Relaxed structures: P6/mmm CoSn(10-10) on P63/mmc CuS(0001)

5 cells of CoSn(10-10) on 9 of CuS(0001), with [1-21-6] along [5-4-10]; the film is strained by +1.0% and −0.3% in the plane and −0.1% along its normal. The learned potential PET-MAD placed the film on the substrate, for up to three pairs of terminations. DFT then relaxed up to 6 Å on each side of the interface, with the rest of the substrate held and the rest of the film rigid, and the same atoms of each slab alone.

The interface (45 Co, 54 Cu, 54 S and 45 Sn atoms), relaxed in r2SCAN+rVV10:
198
Lattice="-1.8775 9.7557 0 -11.2649 0 0 0 0 43.2" pbc="T T F"
S -9.393 1.079 7.618
S -5.638 1.079 7.618
S -1.883 1.079 7.618
Cu -11.271 2.163 7.604
Cu -7.516 2.163 7.604
Cu -3.761 2.163 7.604
S -11.271 4.331 7.618
S -7.516 4.331 7.618
S -3.761 4.331 7.618
Cu -9.393 5.415 7.604
Cu -5.638 5.415 7.604
Cu -1.883 5.415 7.604
S -9.393 7.583 7.618
S -5.638 7.583 7.618
S -1.883 7.583 7.618
Cu -11.271 8.667 7.604
Cu -7.516 8.667 7.604
Cu -3.761 8.667 7.604
Cu -9.384 1.081 9.894
Cu -5.629 1.081 9.894
Cu -1.874 1.081 9.894
Cu -11.262 4.333 9.894
Cu -7.507 4.333 9.894
Cu -3.752 4.333 9.894
Cu -9.384 7.585 9.894
Cu -5.629 7.585 9.894
Cu -1.874 7.585 9.894
S -9.386 3.248 10.635
S -5.631 3.248 10.635
S -1.876 3.248 10.635
S -11.263 6.5 10.635
S -7.508 6.5 10.635
S -3.753 6.5 10.635
S -9.386 9.752 10.635
S -5.631 9.752 10.635
S -1.876 9.752 10.635
S -7.51 0 12.732
S -3.755 0 12.732
S 0 0 12.732
S -9.387 3.252 12.732
S -5.632 3.252 12.732
S -1.877 3.252 12.732
S -11.265 6.504 12.732
S -7.51 6.504 12.732
S -3.755 6.504 12.732
Cu -11.265 2.168 13.427
Cu -7.51 2.168 13.427
Cu -3.755 2.168 13.427
Cu -9.387 5.42 13.427
Cu -5.632 5.42 13.427
Cu -1.877 5.42 13.427
Cu -11.265 8.672 13.427
Cu -7.51 8.672 13.427
Cu -3.755 8.672 13.427
Cu -9.387 1.084 15.75
Cu -5.632 1.084 15.75
Cu -1.877 1.084 15.75
S -11.265 2.168 15.75
S -7.51 2.168 15.75
S -3.755 2.168 15.75
Cu -11.265 4.336 15.75
Cu -7.51 4.336 15.75
Cu -3.755 4.336 15.75
S -9.387 5.42 15.75
S -5.632 5.42 15.75
S -1.877 5.42 15.75
Cu -9.387 7.588 15.75
Cu -5.632 7.588 15.75
Cu -1.877 7.588 15.75
S -11.265 8.672 15.75
S -7.51 8.672 15.75
S -3.755 8.672 15.75
Cu -7.494 2.105 17.992
Cu -5.657 5.427 18.011
Cu -11.227 8.624 17.979
Cu -3.758 8.734 18.047
Cu -2.062 5.578 18.122
Cu -3.873 2.314 18.238
Cu -7.555 8.776 18.355
Cu -9.446 5.44 18.528
Cu -11.399 2.249 18.614
S -11.38 6.52 18.706
S -11.236 0 18.769
S -7.643 0.024 18.763
S -3.713 0.108 18.809
S -5.811 3.333 18.8
S -1.997 3.445 18.819
S -3.931 6.631 18.802
S -9.358 3.205 18.875
S -7.494 6.534 18.87
S -12.552 9.206 20.744
S -6.785 6.124 20.837
Cu -12.025 6.962 20.827
Cu -8.479 0.403 20.916
S -8.69 2.749 20.853
Cu -4.548 7.135 20.947
S -5.17 9.384 20.879
Cu -6.559 3.754 20.98
Cu -2.516 3.969 20.979
S -4.555 2.978 21.426
S -8.43 9.197 21.482
S -10.259 5.772 21.61
S -0.967 2.401 21.695
S -2.757 6.107 21.761
Cu -1.312 0.002 21.917
Cu -4.737 0.823 22.25
Cu -10.367 3.525 22.171
Cu -8.306 6.985 22.274
Co -5.148 3.278 23.408
Co -3.623 7.244 23.377
Co -11.479 1.535 23.533
Sn -9.194 0.177 23.616
Sn -7.534 4.455 23.612
Sn -12.084 6.981 23.625
Sn -6.04 8.187 23.615
Co -8.405 9.23 23.564
Sn -2.752 2.241 23.697
Co -9.856 5.456 23.653
Sn -4.355 5.323 24.758
Sn -2.899 9.275 24.781
Sn -5.895 1.443 24.932
Sn -10.71 3.463 24.9
Sn -9.156 7.344 25.047
Co -2.415 6.865 25.746
Co -10.336 0.991 25.832
Co -1.402 1.971 25.832
Co -3.938 2.962 25.817
Co -6.286 3.883 25.788
Co -11.17 5.885 25.832
Co -4.768 7.787 25.789
Co -9.692 9.748 25.826
Co -8.776 4.895 25.901
Co -7.269 8.808 25.899
Sn -3.389 0.485 26.518
Sn -8.316 2.443 26.499
Sn -1.922 4.43 26.454
Sn -6.723 6.319 26.526
Sn -11.72 8.327 26.555
Co -9.045 0.506 28.049
Co -2.663 2.463 28.02
Co -12.448 6.346 28.028
Sn -3.585 7.32 28.037
Co -5.996 8.287 28.049
Sn -11.485 1.478 28.069
Sn -5.101 3.424 28.064
Co -7.509 4.379 28.053
Sn -9.986 5.37 28.076
Sn -8.476 9.28 28.081
Sn -3.4 0.493 29.55
Sn -8.281 2.445 29.55
Sn -1.898 4.396 29.55
Sn -6.78 6.347 29.55
Sn -11.661 8.298 29.55
Co -7.813 0.007 30.303
Co -10.253 0.983 30.302
Co -1.43 1.958 30.303
Co -3.87 2.934 30.302
Co -6.311 3.91 30.303
Co -8.752 4.886 30.302
Co -11.193 5.861 30.303
Co -2.368 6.837 30.302
Co -4.809 7.812 30.303
Co -7.249 8.788 30.302
Sn -5.84 1.469 31.089
Sn -10.722 3.42 31.089
Sn -4.338 5.371 31.089
Sn -9.22 7.322 31.089
Sn -2.836 9.273 31.089
Sn -9.038 0.493 32.502
Sn -2.655 2.444 32.502
Sn -7.536 4.395 32.502
Sn -12.418 6.346 32.502
Sn -6.034 8.297 32.502
Co -11.478 1.471 32.588
Co -5.095 3.422 32.588
Co -9.976 5.373 32.588
Co -3.593 7.324 32.588
Co -8.474 9.275 32.588
Sn -5.843 1.47 34.2
Sn -10.724 3.421 34.2
Sn -4.341 5.372 34.2
Sn -9.222 7.323 34.2
Sn -2.839 9.274 34.2
Co -7.889 0.032 34.689
Co -10.186 0.958 34.689
Co -1.505 1.983 34.689
Co -3.802 2.909 34.689
Co -6.387 3.934 34.689
Co -8.684 4.861 34.689
Co -11.268 5.885 34.689
Co -2.3 6.812 34.689
Co -4.885 7.836 34.689
Co -7.182 8.763 34.689
Sn -3.403 0.495 35.608
Sn -8.284 2.447 35.608
Sn -1.901 4.398 35.608
Sn -6.782 6.349 35.608
Sn -11.664 8.3 35.608

The strained slab of P6/mmm CoSn(10-10) alone (45 Co and 45 Sn atoms), relaxed in r2SCAN+rVV10:
90
Lattice="-1.8775 9.7557 0 -11.2649 0 0 0 0 25.6" pbc="T T F"
Sn -9.039 0.496 6.8
Co -11.478 1.475 6.802
Sn -2.655 2.447 6.801
Co -5.095 3.427 6.802
Sn -7.536 4.399 6.801
Co -9.976 5.379 6.802
Sn -12.418 6.35 6.801
Co -3.592 7.329 6.802
Sn -6.034 8.301 6.801
Co -8.474 9.28 6.802
Sn -5.845 1.475 8.076
Sn -10.727 3.426 8.075
Sn -4.343 5.378 8.075
Sn -9.224 7.329 8.077
Sn -2.841 9.28 8.077
Co -7.789 0.002 9.029
Co -10.285 0.998 9.029
Co -1.405 1.952 9.029
Co -3.902 2.949 9.028
Co -6.286 3.904 9.029
Co -8.783 4.9 9.028
Co -11.168 5.855 9.029
Co -2.399 6.851 9.029
Co -4.785 7.806 9.029
Co -7.281 8.802 9.029
Sn -3.404 0.5 9.705
Sn -8.286 2.451 9.704
Sn -1.902 4.402 9.704
Sn -6.784 6.353 9.705
Sn -11.665 8.304 9.705
Co -9.036 0.5 11.25
Co -2.653 2.451 11.25
Co -7.534 4.402 11.25
Co -12.416 6.353 11.25
Co -6.032 8.305 11.25
Sn -11.476 1.476 11.264
Sn -5.093 3.427 11.264
Sn -9.974 5.378 11.264
Sn -3.591 7.329 11.264
Sn -8.472 9.281 11.264
Sn -3.401 0.5 12.753
Sn -8.282 2.451 12.753
Sn -1.899 4.402 12.753
Sn -6.78 6.353 12.753
Sn -11.662 8.304 12.753
Co -7.814 0.014 13.506
Co -10.254 0.99 13.506
Co -1.431 1.965 13.506
Co -3.871 2.941 13.506
Co -6.312 3.916 13.506
Co -8.752 4.892 13.506
Co -11.193 5.867 13.506
Co -2.369 6.843 13.506
Co -4.81 7.818 13.506
Co -7.25 8.794 13.506
Sn -5.841 1.475 14.292
Sn -10.722 3.426 14.292
Sn -4.339 5.377 14.292
Sn -9.22 7.329 14.292
Sn -2.837 9.28 14.292
Sn -9.039 0.499 15.705
Sn -2.655 2.45 15.705
Sn -7.537 4.401 15.705
Sn -12.418 6.352 15.705
Sn -6.035 8.304 15.705
Co -11.479 1.477 15.791
Co -5.095 3.428 15.791
Co -9.977 5.379 15.791
Co -3.593 7.33 15.791
Co -8.475 9.281 15.791
Sn -5.843 1.476 17.402
Sn -10.725 3.427 17.402
Sn -4.342 5.378 17.402
Sn -9.223 7.33 17.402
Sn -2.84 9.281 17.402
Co -7.889 0.038 17.892
Co -10.186 0.965 17.892
Co -1.506 1.989 17.892
Co -3.803 2.916 17.892
Co -6.387 3.941 17.892
Co -8.684 4.867 17.892
Co -11.269 5.892 17.892
Co -2.301 6.818 17.892
Co -4.885 7.843 17.892
Co -7.182 8.769 17.892
Sn -3.403 0.502 18.811
Sn -8.285 2.453 18.811
Sn -1.901 4.404 18.811
Sn -6.783 6.355 18.811
Sn -11.664 8.306 18.811

The interface (45 Co, 54 Cu, 54 S and 45 Sn atoms), relaxed in r2SCAN+rVV10:
198
Lattice="-1.8775 9.7557 0 -11.2649 0 0 0 0 40.96" pbc="T T F"
Cu -11.29 2.156 6.651
Cu -7.535 2.156 6.651
Cu -3.78 2.156 6.651
Cu -9.412 5.407 6.651
Cu -5.657 5.407 6.651
Cu -1.903 5.407 6.651
Cu -11.29 8.659 6.651
Cu -7.535 8.659 6.651
Cu -3.78 8.659 6.651
S -9.411 3.238 6.85
S -5.656 3.238 6.85
S -1.901 3.238 6.85
S -11.289 6.49 6.85
S -7.534 6.49 6.85
S -3.779 6.49 6.85
S -9.411 9.742 6.85
S -5.656 9.742 6.85
S -1.901 9.742 6.85
S -7.533 0.001 9.036
S -3.778 0.001 9.036
S -0.023 0.001 9.036
S -9.411 3.253 9.036
S -5.655 3.253 9.036
S -1.901 3.253 9.036
S -11.288 6.505 9.036
S -7.533 6.505 9.036
S -3.778 6.505 9.036
Cu -9.412 1.084 9.723
Cu -5.657 1.084 9.723
Cu -1.902 1.084 9.723
Cu -11.289 4.336 9.723
Cu -7.534 4.336 9.723
Cu -3.779 4.336 9.723
Cu -9.412 7.588 9.723
Cu -5.657 7.588 9.723
Cu -1.902 7.588 9.723
S -9.387 1.084 12.031
S -5.632 1.084 12.031
S -1.877 1.084 12.031
Cu -11.265 2.168 12.031
Cu -7.51 2.168 12.031
Cu -3.755 2.168 12.031
S -11.265 4.336 12.031
S -7.51 4.336 12.031
S -3.755 4.336 12.031
Cu -9.387 5.42 12.031
Cu -5.632 5.42 12.031
Cu -1.877 5.42 12.031
S -9.387 7.588 12.031
S -5.632 7.588 12.031
S -1.877 7.588 12.031
Cu -11.265 8.672 12.031
Cu -7.51 8.672 12.031
Cu -3.755 8.672 12.031
Cu -9.387 1.084 14.354
Cu -5.632 1.084 14.354
Cu -1.877 1.084 14.354
Cu -11.265 4.336 14.354
Cu -7.51 4.336 14.354
Cu -3.755 4.336 14.354
Cu -9.387 7.588 14.354
Cu -5.632 7.588 14.354
Cu -1.877 7.588 14.354
S -7.51 0 15.05
S -3.755 0 15.05
S 0 0 15.05
S -9.387 3.252 15.05
S -5.632 3.252 15.05
S -1.877 3.252 15.05
S -11.265 6.504 15.05
S -7.51 6.504 15.05
S -3.755 6.504 15.05
S -5.644 3.22 17.14
S -7.486 6.477 17.136
S -9.399 9.697 17.145
S -5.631 9.751 17.134
S -11.257 0.012 17.181
S -9.382 3.236 17.151
S -1.891 3.236 17.153
S -11.266 6.456 17.155
S -3.763 6.5 17.157
Cu -7.516 2.115 17.769
Cu -3.764 2.146 17.796
Cu -9.372 5.409 17.814
Cu -5.61 5.376 17.844
Cu -7.501 8.644 17.755
Cu -3.755 8.669 17.837
Cu -11.276 2.203 17.879
Cu -1.894 5.385 17.861
Cu -11.292 8.608 17.875
Cu -1.961 7.906 19.833
Cu -3.926 4.444 19.925
S -7.484 2.014 20.035
S -3.751 2.246 20.039
S -9.237 5.159 20.044
S -7.343 8.566 19.972
S -5.863 5.415 20.11
S -2.05 5.666 20.122
S -3.897 8.922 20.135
Cu -5.568 1.01 20.185
S -11.281 2.318 20.202
Cu -9.149 7.375 20.246
S -11.096 8.554 20.225
Cu -9.468 1.008 20.34
Cu -11.305 5.092 20.66
Cu -1.858 1.314 20.86
Cu -5.569 7.502 20.959
Cu -7.529 4.008 21.075
Co -7.296 1.553 22.186
Co -0.676 3.223 22.172
Co -10.72 7.344 22.154
Co -5.667 5.289 22.274
Co -4.093 9.058 22.322
Sn -4.598 0.318 22.425
Sn -3.213 4.213 22.414
Sn -9.521 2.573 22.537
Sn -8.04 6.316 22.454
Sn -1.797 8.107 22.541
Sn -9.775 9.217 23.539
Sn -1.485 1.331 23.633
Sn -11.277 5.265 23.568
Sn -6.369 3.332 23.663
Sn -4.883 7.174 23.713
Co -5.931 0.876 24.502
Co -1.93 3.782 24.545
Co -9.359 6.735 24.537
Co -8.299 1.833 24.646
Co -10.852 2.836 24.637
Co -4.428 4.774 24.61
Co -11.684 7.692 24.611
Co -5.307 9.619 24.64
Co -6.81 5.736 24.665
Co -2.955 8.687 24.689
Sn -10.307 0.381 25.292
Sn -3.929 2.319 25.276
Sn -8.839 4.302 25.301
Sn -2.412 6.217 25.304
Sn -7.365 8.201 25.276
Co -4.721 0.391 26.804
Sn -7.127 1.357 26.834
Co -9.582 2.338 26.829
Sn -0.76 3.309 26.843
Co -3.182 4.27 26.807
Co -8.103 6.256 26.816
Sn -10.514 7.214 26.835
Co -1.674 8.18 26.83
Sn -5.63 5.257 26.854
Sn -4.14 9.164 26.872
Sn -10.332 0.384 28.328
Sn -3.949 2.335 28.328
Sn -8.83 4.286 28.328
Sn -2.446 6.237 28.328
Sn -7.328 8.188 28.328
Co -5.92 0.874 29.08
Co -8.362 1.849 29.08
Co -10.802 2.825 29.08
Co -1.978 3.8 29.08
Co -4.418 4.776 29.08
Co -6.86 5.751 29.08
Co -9.3 6.727 29.08
Co -11.741 7.702 29.08
Co -2.917 8.678 29.08
Co -5.358 9.653 29.08
Sn -1.507 1.359 29.866
Sn -6.389 3.31 29.866
Sn -11.27 5.261 29.866
Sn -4.887 7.212 29.866
Sn -9.768 9.164 29.866
Sn -4.705 0.383 31.28
Sn -9.587 2.334 31.28
Sn -3.203 4.285 31.28
Sn -8.085 6.237 31.28
Sn -1.701 8.188 31.28
Co -7.145 1.361 31.366
Co -0.762 3.312 31.366
Co -5.643 5.263 31.366
Co -10.524 7.214 31.366
Co -4.141 9.165 31.366
Sn -1.51 1.36 32.977
Sn -6.391 3.311 32.977
Sn -11.273 5.262 32.977
Sn -4.889 7.213 32.977
Sn -9.771 9.165 32.977
Co -5.853 0.849 33.466
Co -8.437 1.873 33.466
Co -10.734 2.8 33.466
Co -2.054 3.824 33.466
Co -4.351 4.751 33.466
Co -6.935 5.776 33.466
Co -9.232 6.702 33.466
Co -11.816 7.727 33.466
Co -2.849 8.653 33.466
Co -5.433 9.678 33.466
Sn -10.335 0.386 34.385
Sn -3.951 2.337 34.385
Sn -8.833 4.288 34.385
Sn -2.449 6.239 34.385
Sn -7.331 8.19 34.385

The interface (45 Co, 54 Cu, 54 S and 45 Sn atoms), relaxed in r2SCAN+rVV10:
198
Lattice="-1.8775 9.7557 0 -11.2649 0 0 0 0 40.96" pbc="T T F"
Cu -11.29 2.156 6.677
Cu -7.535 2.156 6.677
Cu -3.78 2.156 6.677
Cu -9.412 5.407 6.677
Cu -5.657 5.407 6.677
Cu -1.903 5.407 6.677
Cu -11.29 8.659 6.677
Cu -7.535 8.659 6.677
Cu -3.78 8.659 6.677
S -9.411 3.238 6.876
S -5.656 3.238 6.876
S -1.901 3.238 6.876
S -11.289 6.49 6.876
S -7.534 6.49 6.876
S -3.779 6.49 6.876
S -9.411 9.742 6.876
S -5.656 9.742 6.876
S -1.901 9.742 6.876
S -7.533 0.001 9.062
S -3.778 0.001 9.062
S -0.023 0.001 9.062
S -9.411 3.253 9.062
S -5.655 3.253 9.062
S -1.901 3.253 9.062
S -11.288 6.505 9.062
S -7.533 6.505 9.062
S -3.778 6.505 9.062
Cu -9.412 1.084 9.749
Cu -5.657 1.084 9.749
Cu -1.902 1.084 9.749
Cu -11.289 4.336 9.749
Cu -7.534 4.336 9.749
Cu -3.779 4.336 9.749
Cu -9.412 7.588 9.749
Cu -5.657 7.588 9.749
Cu -1.902 7.588 9.749
S -9.387 1.084 12.057
S -5.632 1.084 12.057
S -1.877 1.084 12.057
Cu -11.265 2.168 12.057
Cu -7.51 2.168 12.057
Cu -3.755 2.168 12.057
S -11.265 4.336 12.057
S -7.51 4.336 12.057
S -3.755 4.336 12.057
Cu -9.387 5.42 12.057
Cu -5.632 5.42 12.057
Cu -1.877 5.42 12.057
S -9.387 7.588 12.057
S -5.632 7.588 12.057
S -1.877 7.588 12.057
Cu -11.265 8.672 12.057
Cu -7.51 8.672 12.057
Cu -3.755 8.672 12.057
Cu -9.387 1.084 14.38
Cu -5.632 1.084 14.38
Cu -1.877 1.084 14.38
Cu -11.265 4.336 14.38
Cu -7.51 4.336 14.38
Cu -3.755 4.336 14.38
Cu -9.387 7.588 14.38
Cu -5.632 7.588 14.38
Cu -1.877 7.588 14.38
S -7.51 0 15.075
S -3.755 0 15.075
S 0 0 15.075
S -9.387 3.252 15.075
S -5.632 3.252 15.075
S -1.877 3.252 15.075
S -11.265 6.504 15.075
S -7.51 6.504 15.075
S -3.755 6.504 15.075
S -3.773 0.001 17.215
S -0.056 0.038 17.179
S -9.452 3.241 17.219
S -5.635 3.241 17.17
S -1.892 3.224 17.206
S -11.335 6.508 17.168
S -7.533 6.487 17.233
S -3.76 6.493 17.162
S -9.454 9.749 17.16
Cu -7.556 8.68 17.621
Cu -7.552 2.178 17.662
Cu -9.453 5.426 17.677
Cu -11.382 8.677 17.728
Cu -5.634 5.399 17.762
Cu -1.924 5.372 17.825
Cu -3.782 8.641 17.774
Cu -3.77 2.159 17.94
Cu -11.303 2.181 18.099
S -7.25 2.194 19.868
S -10.792 8.469 19.861
S -5.428 5.676 19.982
S -3.475 8.732 19.98
Cu -10.856 4.337 20.11
S -1.681 5.372 20.067
Cu -5.374 1.029 20.154
Cu -1.541 1.234 20.165
S -3.539 2.232 20.334
Cu -8.911 7.322 20.258
S -10.843 2.092 20.538
Cu -9.001 0.843 20.58
Cu -6.859 4.197 20.877
Cu -3.819 4.382 20.912
Cu -5.279 7.854 20.895
S -9.123 5.308 21.206
Cu -2.394 7.217 21.188
S -7.589 8.882 21.233
Sn -10.904 8.06 22.325
Sn -2.525 0.242 22.394
Sn -1.103 4.206 22.352
Sn -7.457 2.158 22.457
Sn -5.965 6.067 22.597
Co -0.47 1.751 22.81
Co -3.148 2.71 22.838
Co -8.783 9.435 23.042
Co -8.022 4.68 23.063
Co -10.331 5.63 23.067
Co -6.42 8.537 23.073
Co -5.557 3.672 23.235
Co -3.971 7.585 23.234
Co -9.334 0.713 23.253
Co -1.487 6.589 23.317
Sn -4.986 1.233 23.821
Sn -9.917 3.168 23.845
Sn -3.486 5.103 23.792
Sn -1.988 9.071 23.769
Sn -8.435 7.096 23.927
Co -10.745 1.258 25.326
Sn -1.816 2.204 25.289
Co -4.154 3.154 25.316
Sn -8.191 0.244 25.401
Sn -6.712 4.128 25.405
Co -9.142 5.108 25.36
Sn -11.553 6.091 25.433
Co -2.758 7.089 25.367
Sn -5.192 8.074 25.413
Co -7.625 9.049 25.355
Sn -2.006 9.039 26.849
Sn -4.995 1.234 26.857
Sn -9.897 3.168 26.867
Sn -3.502 5.123 26.852
Sn -8.379 7.078 26.892
Co -9.419 0.739 27.617
Co -0.594 1.715 27.617
Co -3.035 2.69 27.617
Co -5.475 3.666 27.617
Co -7.917 4.641 27.617
Co -10.357 5.617 27.617
Co -1.533 6.592 27.617
Co -3.974 7.568 27.617
Co -6.415 8.543 27.617
Co -8.855 9.519 27.617
Sn -2.563 0.248 28.368
Sn -7.445 2.199 28.368
Sn -1.062 4.151 28.368
Sn -5.943 6.102 28.368
Sn -10.824 8.053 28.368
Co -8.201 0.251 29.868
Sn -10.643 1.221 29.858
Co -1.818 2.202 29.868
Sn -4.26 3.172 29.858
Co -6.699 4.153 29.868
Sn -9.141 5.123 29.858
Co -11.581 6.104 29.868
Sn -2.758 7.074 29.858
Co -5.197 8.055 29.868
Sn -7.639 9.025 29.858
Sn -2.568 0.25 31.397
Sn -7.449 2.201 31.397
Sn -1.066 4.152 31.397
Sn -5.947 6.103 31.397
Sn -10.829 8.055 31.397
Co -9.448 0.748 32.101
Co -0.569 1.705 32.101
Co -3.065 2.699 32.101
Co -5.451 3.656 32.101
Co -7.946 4.65 32.101
Co -10.332 5.607 32.101
Co -1.563 6.601 32.101
Co -3.949 7.559 32.101
Co -6.444 8.552 32.101
Co -8.83 9.51 32.101
Sn -5.008 1.224 33.007
Sn -9.889 3.175 33.007
Sn -3.506 5.126 33.007
Sn -8.387 7.077 33.007
Sn -2.004 9.029 33.007
Sn -8.207 0.24 34.332
Co -10.644 1.226 34.307
Sn -1.823 2.192 34.332
Co -4.261 3.177 34.307
Sn -6.704 4.143 34.332
Co -9.142 5.129 34.307
Sn -11.586 6.094 34.332
Co -2.759 7.08 34.307
Sn -5.202 8.045 34.332
Co -7.64 9.031 34.307

The strained slab of P6/mmm CoSn(10-10) alone (45 Co and 45 Sn atoms), relaxed in r2SCAN+rVV10:
90
Lattice="-1.8775 9.7557 0 -11.2649 0 0 0 0 25.6" pbc="T T F"
Sn -2.548 0.266 6.863
Sn -7.429 2.217 6.863
Sn -1.046 4.168 6.863
Sn -5.927 6.12 6.863
Sn -10.808 8.07 6.863
Co -9.315 0.725 7.725
Co -0.662 1.759 7.725
Co -2.931 2.676 7.725
Co -5.543 3.71 7.725
Co -7.813 4.627 7.725
Co -10.425 5.661 7.725
Co -1.429 6.578 7.725
Co -4.041 7.612 7.725
Co -6.311 8.529 7.725
Co -8.923 9.563 7.725
Sn -4.988 1.242 8.189
Sn -9.87 3.193 8.189
Sn -3.486 5.144 8.189
Sn -8.368 7.095 8.189
Sn -1.984 9.046 8.189
Co -10.62 1.241 9.791
Co -4.237 3.192 9.791
Co -9.118 5.144 9.791
Co -2.735 7.095 9.791
Co -7.617 9.046 9.791
Sn -8.18 0.266 9.921
Sn -1.796 2.217 9.921
Sn -6.678 4.168 9.921
Sn -11.559 6.119 9.92
Sn -5.176 8.071 9.92
Sn -4.986 1.241 11.3
Sn -9.868 3.192 11.3
Sn -3.484 5.143 11.3
Sn -8.366 7.094 11.3
Sn -1.982 9.046 11.3
Co -9.4 0.754 12.098
Co -0.575 1.73 12.098
Co -3.016 2.705 12.098
Co -5.456 3.681 12.098
Co -7.898 4.656 12.098
Co -10.338 5.632 12.098
Co -1.514 6.607 12.098
Co -3.955 7.584 12.098
Co -6.396 8.559 12.098
Co -8.836 9.535 12.098
Sn -2.544 0.264 12.849
Sn -7.426 2.215 12.849
Sn -1.043 4.166 12.849
Sn -5.924 6.117 12.849
Sn -10.806 8.068 12.849
Co -8.183 0.266 14.349
Sn -10.624 1.237 14.338
Co -1.799 2.217 14.349
Sn -4.241 3.188 14.338
Co -6.681 4.169 14.349
Sn -9.122 5.139 14.338
Co -11.562 6.12 14.349
Sn -2.739 7.09 14.338
Co -5.179 8.071 14.349
Sn -7.62 9.041 14.338
Sn -2.549 0.266 15.878
Sn -7.43 2.217 15.878
Sn -1.047 4.168 15.878
Sn -5.928 6.119 15.878
Sn -10.81 8.07 15.878
Co -9.429 0.763 16.581
Co -0.55 1.721 16.581
Co -3.046 2.715 16.581
Co -5.432 3.672 16.581
Co -7.927 4.666 16.581
Co -10.313 5.623 16.581
Co -1.544 6.617 16.581
Co -3.93 7.574 16.581
Co -6.425 8.568 16.581
Co -8.811 9.525 16.581
Sn -4.989 1.24 17.488
Sn -9.87 3.191 17.488
Sn -3.487 5.142 17.488
Sn -8.368 7.093 17.488
Sn -1.985 9.044 17.488
Sn -8.188 0.256 18.812
Co -10.625 1.242 18.788
Sn -1.804 2.207 18.812
Co -4.242 3.193 18.788
Sn -6.686 4.158 18.812
Co -9.123 5.144 18.788
Sn -11.567 6.109 18.812
Co -2.74 7.095 18.788
Sn -5.184 8.061 18.812
Co -7.621 9.046 18.788
